Relaxed structures: P-62m TaN(11-20) on Fm-3m ScAs(100)

3 cells of TaN(11-20) on 5 of ScAs(100), with [1-100] along [01-3]; the film is strained by −0.8% and −3.8% in the plane and +2.0% along its normal. The learned potential PET-MAD placed the film on the substrate, for up to three pairs of terminations. DFT then relaxed up to 6 Å on each side of the interface, with the rest of the substrate held and the rest of the film rigid, and the same atoms of each slab alone.

The interface (25 As, 45 N, 25 Sc and 45 Ta atoms), relaxed in r2SCAN+rVV10:
140
Lattice="3.868 7.7361 0 -7.7361 3.868 0 0 0 38.4" pbc="T T F"
As -1.932 1.936 6.721
As -5.8 5.804 6.721
As -1.932 5.804 6.721
As 1.936 5.804 6.721
As -1.932 9.672 6.721
Sc -0.002 0.005 6.902
Sc -3.87 3.873 6.902
Sc -0.002 3.873 6.902
Sc -3.87 7.741 6.902
Sc -0.002 7.741 6.902
As -0.001 0.001 9.541
Sc -1.934 1.936 9.519
As -3.869 3.869 9.541
As -0.001 3.869 9.541
Sc -5.802 5.804 9.519
Sc -1.934 5.804 9.519
Sc 1.934 5.804 9.519
As -3.869 7.737 9.541
As -0.001 7.737 9.541
Sc -1.934 9.672 9.519
Sc 0 0 12.259
As -1.934 1.934 12.259
Sc -3.868 3.868 12.259
Sc 0 3.868 12.259
As -5.802 5.802 12.259
As -1.934 5.802 12.259
As 1.934 5.802 12.259
Sc -3.868 7.736 12.259
Sc 0 7.736 12.259
As -1.934 9.67 12.259
Sc -1.947 1.912 14.899
Sc 1.938 5.795 14.928
As 0 0.014 15.004
Sc -5.778 5.795 14.997
Sc -1.944 5.79 14.978
As -3.863 7.73 15.013
As 0.005 7.739 15.016
Sc -1.926 9.654 14.962
As -3.847 3.833 15.057
As -0.021 3.825 15.053
As 1.991 5.864 17.535
As -1.983 5.758 17.634
As -1.888 9.669 17.645
As -5.748 5.917 17.712
Sc -7.585 3.912 17.791
Sc -0.081 3.942 17.86
Sc -0.046 7.51 17.866
Sc -3.972 3.985 18.03
Sc -3.792 7.935 18.036
As -2.022 1.922 18.068
N -7.307 4.115 19.95
N -2.098 1.535 19.953
N -4.592 2.894 19.959
N 0.293 6.356 19.951
N -2.388 7.564 19.983
N -4.823 8.76 20.01
N -0.816 3.893 20.257
N -3.509 5.154 20.317
N -6.094 6.5 20.488
Ta -1.534 5.871 20.824
Ta -0.251 1.94 20.942
Ta -5.444 4.51 20.915
Ta 1.074 4.588 20.946
Ta -1.558 9.081 20.925
Ta -2.846 3.26 20.958
Ta -4.126 7.115 21.017
Ta 1.021 7.777 21.029
Ta -4.135 10.323 20.986
N -1.661 2.371 22.534
N -4.253 3.671 22.545
N -0.16 5.416 22.522
N -2.71 6.674 22.546
N -6.839 4.935 22.557
N -5.309 7.996 22.59
N -1.556 9.051 22.993
N -4.13 10.331 23.03
N 1.017 7.763 23.056
Ta -0.906 0.678 23.599
Ta -3.485 1.975 23.589
Ta -6.062 3.258 23.589
Ta -0.907 3.894 23.609
Ta -3.491 5.177 23.622
Ta 1.661 5.81 23.6
Ta -6.073 6.462 23.62
Ta -0.922 7.093 23.574
Ta -3.487 8.386 23.602
N -2.092 1.539 25.173
N -4.671 2.829 25.173
N -7.25 4.118 25.173
N 0.271 6.241 25.173
N -2.307 7.53 25.173
N -4.886 8.819 25.173
N -0.91 3.89 25.673
N -3.489 5.179 25.673
N -6.067 6.469 25.673
Ta -0.272 1.945 26.241
Ta -2.851 3.235 26.241
Ta -5.429 4.524 26.241
Ta 1.029 4.544 26.242
Ta -1.55 5.833 26.242
Ta -4.129 7.122 26.242
Ta 1.023 7.757 26.272
Ta -1.555 9.047 26.272
Ta -4.134 10.336 26.272
N -1.633 2.445 27.874
N -4.211 3.734 27.874
N -6.79 5.023 27.874
N -0.182 5.34 27.874
N -2.76 6.63 27.874
N -5.339 7.919 27.874
N 1.028 7.762 28.274
N -1.551 9.051 28.274
N -4.13 10.34 28.274
Ta -0.903 0.677 28.84
Ta -3.482 1.967 28.84
Ta -6.061 3.256 28.84
Ta 1.668 5.819 28.838
Ta -0.911 7.109 28.838
Ta -3.49 8.398 28.838
Ta -0.906 3.893 29.064
Ta -3.485 5.183 29.064
Ta -6.063 6.472 29.064
N -2.149 1.404 30.445
N -4.728 2.693 30.445
N -7.306 3.982 30.445
N 0.341 6.387 30.445
N -2.238 7.676 30.445
N -4.817 8.966 30.445
Ta -0.289 1.903 31.412
Ta -2.867 3.192 31.412
N -0.905 3.895 31.385
Ta -5.446 4.481 31.412
Ta 1.06 4.6 31.42
N -3.483 5.184 31.385
Ta -1.519 5.889 31.42
N -6.062 6.473 31.385
Ta -4.098 7.178 31.42
Ta 1.031 7.763 31.719
Ta -1.548 9.052 31.719
Ta -4.126 10.341 31.719

The strained slab of P-62m TaN(11-20) alone (45 N and 45 Ta atoms), relaxed in r2SCAN+rVV10:
90
Lattice="3.868 7.7361 0 -7.7361 3.868 0 0 0 25.6" pbc="T T F"
N -2.1 1.414 6.961
N -4.679 2.704 6.961
N -7.258 3.993 6.961
N 0.285 6.182 6.96
N -2.293 7.471 6.96
N -4.872 8.761 6.96
N -0.907 3.798 7.36
N -3.486 5.088 7.36
N -6.065 6.377 7.36
Ta -0.286 1.819 7.83
Ta -2.865 3.108 7.83
Ta -5.444 4.397 7.83
Ta 1.05 4.489 7.829
Ta -1.528 5.778 7.829
Ta -4.107 7.068 7.829
Ta 1.026 7.666 7.939
Ta -1.552 8.955 7.939
Ta -4.131 10.245 7.939
N -1.663 2.292 9.513
N -4.241 3.581 9.513
N -6.82 4.87 9.512
N -0.152 5.307 9.512
N -2.73 6.596 9.512
N -5.309 7.886 9.512
N 1.027 7.667 10.004
N -1.552 8.957 10.004
N -4.13 10.246 10.004
Ta -0.9 0.595 10.554
Ta -3.479 1.884 10.554
Ta -6.057 3.173 10.554
Ta -0.907 3.799 10.587
Ta -3.486 5.089 10.587
Ta 1.664 5.714 10.554
Ta -6.064 6.378 10.587
Ta -0.914 7.003 10.554
Ta -3.493 8.293 10.554
N -2.089 1.449 12.138
N -4.668 2.738 12.138
N -7.246 4.027 12.138
N 0.275 6.15 12.138
N -2.304 7.439 12.138
N -4.883 8.729 12.138
N -0.906 3.799 12.638
N -3.485 5.089 12.638
N -6.064 6.378 12.638
Ta -0.269 1.855 13.205
Ta -2.848 3.144 13.205
Ta -5.426 4.433 13.205
Ta 1.032 4.453 13.206
Ta -1.547 5.743 13.206
Ta -4.125 7.032 13.206
Ta 1.027 7.667 13.236
Ta -1.552 8.956 13.236
Ta -4.131 10.246 13.236
N -1.629 2.354 14.839
N -4.208 3.644 14.839
N -6.787 4.933 14.839
N -0.178 5.25 14.838
N -2.757 6.539 14.838
N -5.336 7.828 14.838
N 1.031 7.671 15.238
N -1.548 8.96 15.238
N -4.126 10.25 15.238
Ta -0.9 0.587 15.805
Ta -3.478 1.876 15.805
Ta -6.057 3.166 15.805
Ta 1.671 5.729 15.803
Ta -0.908 7.018 15.803
Ta -3.486 8.307 15.803
Ta -0.902 3.803 16.029
Ta -3.481 5.092 16.029
Ta -6.06 6.382 16.029
N -2.146 1.313 17.41
N -4.724 2.603 17.41
N -7.303 3.892 17.41
N 0.344 6.296 17.41
N -2.235 7.586 17.41
N -4.813 8.875 17.41
N -0.901 3.804 18.35
N -3.48 5.093 18.35
N -6.059 6.383 18.35
Ta -0.285 1.812 18.377
Ta -2.864 3.101 18.377
Ta -5.443 4.391 18.377
Ta 1.063 4.509 18.385
Ta -1.516 5.799 18.385
Ta -4.094 7.088 18.385
Ta 1.034 7.672 18.683
Ta -1.544 8.961 18.683
Ta -4.123 10.251 18.683
